Relaxed structures: Pm-3n W(100) on Pm-3n Nb3Ge(100)

1 cell of W(100) on 1 of Nb3Ge(100), with [010] along [010]; the film is strained by +1.9% and +1.9% in the plane and −0.9% along its normal. The learned potential PET-MAD placed the film on the substrate, for up to three pairs of terminations. DFT then relaxed up to 6 Å on each side of the interface, with the rest of the substrate held and the rest of the film rigid, and the same atoms of each slab alone.

The interface (Ge5Nb15W20), relaxed in r2SCAN+rVV10:
40
Lattice="5.1336 0 0 0 5.1336 0 0 0 38.4" pbc="T T F"
Ge 2.569 2.573 7.341
Nb 3.904 0.002 7.356
Nb 1.235 5.131 7.353
Nb 0.003 2.568 8.334
Nb 2.567 1.281 9.771
Nb 2.567 3.854 9.773
Ge 0 5.132 9.838
Nb 5.133 2.565 11.023
Nb 1.283 0 12.327
Nb 3.85 0 12.327
Ge 2.567 2.567 12.327
Nb 0 2.566 13.595
Nb 2.566 1.278 14.882
Nb 2.566 3.854 14.882
Ge 5.133 5.133 14.878
Nb 5.133 2.566 16.202
Ge 2.566 2.565 17.457
Nb 1.259 5.132 17.474
Nb 3.872 5.132 17.474
Nb 5.133 2.565 18.765
W 2.566 1.279 20.009
W 2.566 3.85 20.009
W 5.132 5.131 19.999
W 5.132 2.564 21.262
W 2.565 2.565 22.497
W 1.283 5.131 22.486
W 3.848 5.131 22.487
W 5.132 2.564 23.741
W 2.564 1.284 24.996
W 2.566 3.848 24.999
W 5.132 5.13 24.997
W 5.131 2.566 26.226
W 1.27 0.001 27.495
W 2.566 2.567 27.481
W 3.86 5.132 27.498
W 5.13 2.567 28.741
W 2.566 1.28 29.893
W 2.566 3.866 29.892
W 5.133 0.004 30.121
W 5.127 2.573 31.093

The strained slab of Pm-3n W(100) alone (W20), relaxed in r2SCAN+rVV10:
20
Lattice="5.1336 0 0 0 5.1336 0 0 0 24" pbc="T T F"
W 5.127 5.13 6.481
W 2.56 1.259 6.587
W 2.561 3.866 6.587
W 5.127 2.562 7.436
W 2.56 2.564 8.913
W 1.26 5.13 8.909
W 3.859 5.13 8.909
W 5.127 2.563 10.066
W 2.558 1.283 11.37
W 2.56 3.847 11.373
W 5.126 5.129 11.371
W 5.125 2.565 12.6
W 1.264 0 13.869
W 2.56 2.566 13.855
W 3.854 5.131 13.872
W 5.125 2.567 15.115
W 2.56 1.28 16.267
W 2.56 3.865 16.267
W 5.127 0.003 16.495
W 5.121 2.572 17.467

The interface (Ge5Nb15W20), relaxed in r2SCAN+rVV10:
40
Lattice="5.1336 0 0 0 5.1336 0 0 0 38.4" pbc="T T F"
Nb 5.125 2.557 7.326
Ge 5.128 5.129 8.539
Nb 2.564 1.328 8.595
Nb 2.565 3.801 8.585
Nb 0.004 2.564 9.722
Nb 1.292 5.132 11.071
Nb 3.844 5.132 11.074
Ge 2.57 2.565 11.16
Nb 0.003 2.566 12.36
Ge 0 0 13.659
Nb 2.567 1.283 13.659
Nb 2.567 3.85 13.659
Nb 0 2.567 14.925
Ge 2.567 2.567 16.209
Nb 1.285 5.133 16.229
Nb 3.849 5.133 16.23
Nb 0 2.567 17.533
Nb 2.567 1.299 18.801
Nb 2.567 3.834 18.802
Ge 0 5.133 18.782
W 0 2.566 20.099
W 2.567 2.566 21.302
W 1.282 5.132 21.307
W 3.852 5.133 21.307
W 0 2.566 22.573
W 2.566 1.284 23.778
W 2.567 3.848 23.779
W 0 5.133 23.799
W 0 2.566 25.075
W 1.283 0 26.283
W 2.566 2.567 26.283
W 3.851 5.132 26.282
W 5.131 2.567 27.585
W 0 0.003 28.731
W 2.564 1.297 28.724
W 2.564 3.843 28.726
W 5.128 2.573 30.217
W 1.274 0.009 31.028
W 3.852 0.008 31.028
W 2.571 2.576 31.118

The strained slab of Pm-3n W(100) alone (W20), relaxed in r2SCAN+rVV10:
20
Lattice="5.1336 0 0 0 5.1336 0 0 0 24" pbc="T T F"
W 5.13 2.567 6.533
W 2.562 2.567 7.543
W 1.278 0 7.695
W 3.848 0 7.694
W 5.129 2.566 8.892
W 2.562 1.288 10.101
W 2.562 3.845 10.101
W 5.129 5.133 10.15
W 5.129 2.567 11.431
W 1.278 0 12.62
W 2.561 2.568 12.62
W 3.846 5.133 12.618
W 5.126 2.567 13.922
W 5.128 0.004 15.068
W 2.559 1.298 15.061
W 2.559 3.843 15.062
W 5.123 2.574 16.554
W 1.269 0.009 17.365
W 3.847 0.008 17.365
W 2.566 2.576 17.455

The interface (Ge5Nb15W20), relaxed in r2SCAN+rVV10:
40
Lattice="5.1336 0 0 0 5.1336 0 0 0 38.4" pbc="T T F"
Nb 5.125 2.557 7.012
Ge 5.128 5.129 8.225
Nb 2.564 1.328 8.281
Nb 2.565 3.801 8.271
Nb 0.004 2.564 9.408
Ge 2.57 2.565 10.846
Nb 1.292 5.132 10.756
Nb 3.844 5.132 10.759
Nb 0.003 2.566 12.046
Ge 0 0 13.345
Nb 2.567 1.283 13.345
Nb 2.567 3.85 13.345
Nb 0 2.566 14.67
Nb 1.284 0 15.897
Nb 3.848 0 15.897
Ge 2.566 2.566 15.906
Nb 5.132 2.567 17.309
Ge 5.132 0.001 18.309
Nb 2.565 1.313 18.518
Nb 2.565 3.816 18.518
W 5.131 2.559 20.121
W 1.27 5.126 20.676
W 3.86 5.126 20.676
W 2.564 2.559 21.367
W 5.131 1.296 22.899
W 5.131 3.823 22.899
W 2.564 5.126 22.965
W 2.564 2.559 24.033
W 5.13 2.559 25.369
W 1.283 5.125 25.368
W 3.847 5.127 25.371
W 2.566 2.558 26.598
W 5.132 1.287 27.87
W 0 3.83 27.867
W 2.567 5.127 27.853
W 2.567 2.558 29.113
W 1.28 5.126 30.266
W 3.865 5.126 30.265
W 0.004 2.56 30.494
W 2.572 2.554 31.465
